Relaxed crystal structures

GdU2O6 (Imm2), relaxed in r2SCAN+U:
{"group": "Imm2", "cell": {"a": 3.962, "b": 5.41, "c": 11.157}, "sites": [["Gd", "2a", 0, 0, 0], ["U", "2a", 0, 0, 0.3307], ["U", "2a", 0, 0, 0.6654], ["O", "4d", 0, 0.2409, 0.5035], ["O", "4d", 0, 0.2464, 0.8234], ["O", "4d", 0, 0.261, 0.1688]]}

K2U2O7 (Amm2), no spin, relaxed in r2SCAN+U:
{"group": "Amm2", "cell": {"a": 4.26, "b": 4.267, "c": 20.989}, "sites": [["K", "2b", 0.5, 0, 0.5], ["K", "2b", 0.5, 0, 0.7288], ["U", "2a", 0, 0, 0.1019], ["U", "2a", 0, 0, 0.8992], ["O", "2a", 0, 0, 0.002], ["O", "2a", 0, 0, 0.1913], ["O", "2a", 0, 0, 0.8102], ["O", "2b", 0.5, 0, 0.098], ["O", "2b", 0.5, 0, 0.9064], ["O", "2a", 0, 0, 0.5979], ["O", "2a", 0, 0, 0.4084]]}

K3U4O12 (P4/nmm), relaxed in r2SCAN+U:
{"group": "P4/nmm", "origin": 2, "cell": {"a": 6.038, "c": 17.085}, "sites": [["K", "4f", 0.75, 0.25, 0.2453], ["K", "2b", 0.75, 0.25, 0.5], ["U", "2c", 0.25, 0.25, 0.1224], ["U", "2c", 0.25, 0.25, 0.3739], ["U", "2c", 0.25, 0.25, 0.6269], ["U", "2c", 0.25, 0.25, 0.8792], ["O", "2c", 0.25, 0.25, 0.0002], ["O", "2c", 0.25, 0.25, 0.2476], ["O", "2c", 0.25, 0.25, 0.5001], ["O", "2c", 0.25, 0.25, 0.7548], ["O", "8j", 0.007, 0.007, 0.1301], ["O", "8j", -0.0004, -0.0004, 0.374]]}

KU2O6 (P42/mmc), relaxed in r2SCAN+U:
{"group": "P4_2/mmc", "cell": {"a": 5.982, "c": 8.474}, "sites": [["K", "2e", 0, 0, 0.25], ["U", "2c", 0, 0.5, 0], ["U", "2d", 0, 0.5, 0.5], ["O", "4i", 0, 0.5, 0.2404], ["O", "8q", 0.2386, 0.2414, 0]]}
